Relaxed crystal structures

MnF3 (C2/c), relaxed in r2SCAN+U:
{"group": "C2/c", "cell": {"a": 8.636, "b": 5.23, "c": 7.322, "beta": 142.14}, "sites": [["Mn", "4a", 0, 0, 0], ["F", "4e", 0, 0.1091, 0.25], ["F", "8f", 0.2091, 0.68, 0.2668]]}

MnF3 (C2/c), relaxed in HSE06:
{"group": "C2/c", "cell": {"a": 9.013, "b": 5.427, "c": 7.426, "beta": 142.93}, "sites": [["Mn", "4a", 0, 0, 0], ["F", "4e", 0, 0.0788, 0.25], ["F", "8f", 0.2392, 0.7026, 0.2802]]}

NaMn2F6 (P1), relaxed in r2SCAN+U:
{"group": "P1", "cell": {"a": 5.584, "b": 5.618, "c": 5.59, "alpha": 59.13, "beta": 58.91, "gamma": 58.51}, "sites": [["Mn", "1a", 0, 0, 0], ["Mn", "1a", 0.5013, 0.5001, 0.5015], ["Na", "1a", 0.274, 0.273, 0.278], ["F", "1a", 0.7449, 0.1781, 0.3125], ["F", "1a", 0.245, 0.8416, 0.6673], ["F", "1a", 0.3133, 0.7437, 0.1783], ["F", "1a", 0.6659, 0.2436, 0.8434], ["F", "1a", 0.1877, 0.3238, 0.7313], ["F", "1a", 0.8346, 0.653, 0.2567]]}

Mn2F5 (C2/m), relaxed in r2SCAN+U:
{"group": "C2/m", "cell": {"a": 9.777, "b": 3.724, "c": 6.575, "beta": 128.78}, "sites": [["Mn", "2a", 0, 0, 0], ["Mn", "2d", 0, 0.5, 0.5], ["F", "2b", 0, 0.5, 0], ["F", "4i", 0.0304, 0, 0.3412], ["F", "4i", 0.2415, 0, 0.1952]]}

Mn2F5 (Cmcm), relaxed in r2SCAN+U:
{"group": "Cmcm", "cell": {"a": 4.136, "b": 12.905, "c": 7.756}, "sites": [["Mn", "4c", 0, 0.15, 0.25], ["Mn", "4c", 0, 0.8481, 0.25], ["F", "4c", 0, 0.004, 0.25], ["F", "4c", 0, 0.306, 0.25], ["F", "4c", 0, 0.6826, 0.25], ["F", "8f", 0, 0.151, 0.011]]}

Mn2F5 (C2/m), relaxed in r2SCAN+U:
{"group": "C2/m", "cell": {"a": 8.299, "b": 7.768, "c": 6.75, "beta": 107.51}, "sites": [["Mn", "4i", 0.3276, 0, 0.3006], ["Mn", "4i", 0.8237, 0, 0.3035], ["F", "4i", 0.2356, 0, -0.0132], ["F", "4i", 0.101, 0, 0.3886], ["F", "4i", 0.5888, 0, 0.3633], ["F", "8j", 0.3265, 0.2614, 0.3035]]}

LiMn2F6 (P1), relaxed in r2SCAN+U:
{"group": "P1", "cell": {"a": 5.584, "b": 5.713, "c": 5.605, "alpha": 54.89, "beta": 54.17, "gamma": 53.36}, "sites": [["Mn", "1a", 0, 0, 0], ["Mn", "1a", 0.5056, 0.5044, 0.5048], ["Li", "1a", 0.2942, 0.3061, 0.3217], ["F", "1a", 0.7461, 0.1274, 0.3472], ["F", "1a", 0.2385, 0.9089, 0.6203], ["F", "1a", 0.3555, 0.7405, 0.1219], ["F", "1a", 0.6145, 0.2331, 0.9174], ["F", "1a", 0.1434, 0.3684, 0.7084], ["F", "1a", 0.9125, 0.5884, 0.2443]]}

Mn2F5 (P-1), relaxed in r2SCAN+U:
{"group": "P-1", "cell": {"a": 7.018, "b": 4.891, "c": 5.528, "alpha": 90.43, "beta": 104.74, "gamma": 107.07}, "sites": [["Mn", "2i", 0.2831, 0.381, 0.2731], ["Mn", "2i", 0.2666, 0.8907, 0.7642], ["F", "2i", 0.0129, 0.0816, 0.2519], ["F", "2i", 0.2088, 0.651, 0.437], ["F", "2i", 0.2233, 0.5377, 0.9718], ["F", "2i", 0.6027, 0.729, 0.4007], ["F", "2i", 0.5913, 0.8572, 0.8716]]}

Mn2F5 (Imma), relaxed in r2SCAN+U:
{"group": "Imma", "cell": {"a": 7.769, "b": 4.137, "c": 12.893}, "sites": [["Mn", "4e", 0, 0.25, 0.0985], ["Mn", "4e", 0, 0.25, 0.4008], ["F", "4e", 0, 0.25, 0.9429], ["F", "4e", 0, 0.25, 0.2436], ["F", "4e", 0, 0.25, 0.5672], ["F", "8i", 0.2387, 0.25, 0.0983]]}
